Relaxed surfaces of AgAu13Cu8Pd2 (P4mm)

Miller indices refer to the conventional cell with roughly a = 5.8 Å, c = 11.1 Å. A slab's termination, or an adsorbate's site, needn't be the most stable one. Unless it was free, the lattice is the bulk crystal's, which may come from another functional.

A (001) slab with O added as an adsorbate (AgAu13Cu8OPd2), relaxed in RPBE with the first 16 atoms held:
25
Lattice="5.8036 0 0 0 5.8036 0 0 0 23.7937" pbc="T T F"
Au 1.452 1.452 5.973
Au 4.352 1.452 5.973
Au 1.452 4.352 5.973
Au 4.352 4.352 5.973
Cu 0 0 7.761
Cu 2.902 0 7.761
Cu 0 2.902 7.761
Cu 2.902 2.902 7.771
Au 1.446 1.446 9.596
Au 4.357 1.446 9.596
Au 1.446 4.357 9.596
Au 4.357 4.357 9.596
Pd 2.902 0 11.72
Pd 0 2.902 11.72
Au 2.902 2.902 11.708
Au 0 0 11.772
Cu 1.466 4.337 13.434
Cu 1.458 1.463 13.49
Cu 4.341 4.345 13.49
Cu 4.354 1.449 13.568
Au 0.004 2.907 15.254
Au 2.896 5.8 15.254
Ag 5.776 0.027 15.438
Au 2.975 2.829 15.366
O 1.548 4.255 16.335

A (001) slab with O added as an adsorbate (AgAu13Cu8OPd2), relaxed in RPBE with the first 16 atoms held:
25
Lattice="5.8036 0 0 0 5.8036 0 0 0 23.7937" pbc="T T F"
Au 1.452 1.452 5.973
Au 4.352 1.452 5.973
Au 1.452 4.352 5.973
Au 4.352 4.352 5.973
Cu 0 0 7.761
Cu 2.902 0 7.761
Cu 0 2.902 7.761
Cu 2.902 2.902 7.771
Au 1.446 1.446 9.596
Au 4.357 1.446 9.596
Au 1.446 4.357 9.596
Au 4.357 4.357 9.596
Pd 2.902 0 11.72
Pd 0 2.902 11.72
Au 2.902 2.902 11.708
Au 0 0 11.772
Cu 1.504 1.441 13.493
Cu 4.299 1.441 13.493
Cu 1.541 4.389 13.508
Cu 4.262 4.389 13.508
Au 0 2.947 15.098
Ag 0 0.023 15.368
Au 2.902 3.036 15.444
Au 2.902 5.754 15.4
O 2.902 1.467 16.76

A (001) slab with O added as an adsorbate (AgAu13Cu8OPd2), relaxed in RPBE with the first 16 atoms held:
25
Lattice="5.8036 0 0 0 5.8036 0 0 0 23.7937" pbc="T T F"
Ag 0 0 5.898
Au 2.902 0 6.05
Au 0 2.902 6.05
Au 2.902 2.902 5.979
Cu 1.457 1.457 7.794
Cu 4.347 1.457 7.794
Cu 1.457 4.347 7.794
Cu 4.347 4.347 7.794
Au 0 0 9.522
Pd 2.902 0 9.573
Pd 0 2.902 9.573
Au 2.902 2.902 9.586
Au 1.446 1.446 11.697
Au 4.357 1.446 11.697
Au 1.446 4.357 11.697
Au 4.357 4.357 11.697
Cu 0 0.061 13.539
Cu 2.902 0.089 13.548
Cu 2.902 2.823 13.539
Cu 0 2.857 13.532
Au 1.459 4.363 15.224
Au 4.344 4.363 15.224
Au 1.546 1.461 15.467
Au 4.258 1.461 15.467
O 0 1.525 16.793

A (001) slab with O2H added as an adsorbate (AgAu13Cu8HO2Pd2), relaxed in RPBE with the first 16 atoms held:
27
Lattice="5.8036 0 0 0 5.8036 0 0 0 23.7937" pbc="T T F"
Au 1.452 1.452 5.973
Au 4.352 1.452 5.973
Au 1.452 4.352 5.973
Au 4.352 4.352 5.973
Cu 0 0 7.761
Cu 2.902 0 7.761
Cu 0 2.902 7.761
Cu 2.902 2.902 7.771
Au 1.446 1.446 9.596
Au 4.357 1.446 9.596
Au 1.446 4.357 9.596
Au 4.357 4.357 9.596
Pd 2.902 0 11.72
Pd 0 2.902 11.72
Au 2.902 2.902 11.708
Au 0 0 11.772
Cu 1.489 1.37 13.52
Cu 4.328 1.415 13.496
Cu 1.49 4.432 13.524
Cu 4.327 4.388 13.499
Au 0.014 2.9 15.136
Au 2.893 2.895 15.256
Au 2.9 5.791 15.374
Ag 0.07 5.799 15.5
O 4.296 0.207 17.188
O 4.345 4.843 18.071
H 3.559 5.011 18.627

A (001) slab with O2H added as an adsorbate (AgAu13Cu8HO2Pd2), relaxed in RPBE with the first 16 atoms held:
27
Lattice="5.8036 0 0 0 5.8036 0 0 0 23.7937" pbc="T T F"
Au 1.452 1.452 5.973
Au 4.352 1.452 5.973
Au 1.452 4.352 5.973
Au 4.352 4.352 5.973
Cu 0 0 7.761
Cu 2.902 0 7.761
Cu 0 2.902 7.761
Cu 2.902 2.902 7.771
Au 1.446 1.446 9.596
Au 4.357 1.446 9.596
Au 1.446 4.357 9.596
Au 4.357 4.357 9.596
Pd 2.902 0 11.72
Pd 0 2.902 11.72
Au 2.902 2.902 11.708
Au 0 0 11.772
Cu 1.5 1.391 13.506
Cu 4.307 1.371 13.513
Cu 1.501 4.41 13.503
Cu 4.297 4.438 13.518
Au 5.798 2.905 15.11
Au 2.908 2.901 15.255
Au 2.934 5.795 15.425
Ag 5.802 0 15.471
O 2.496 0.169 17.553
O 1.068 5.764 17.803
H 1.073 4.871 18.203
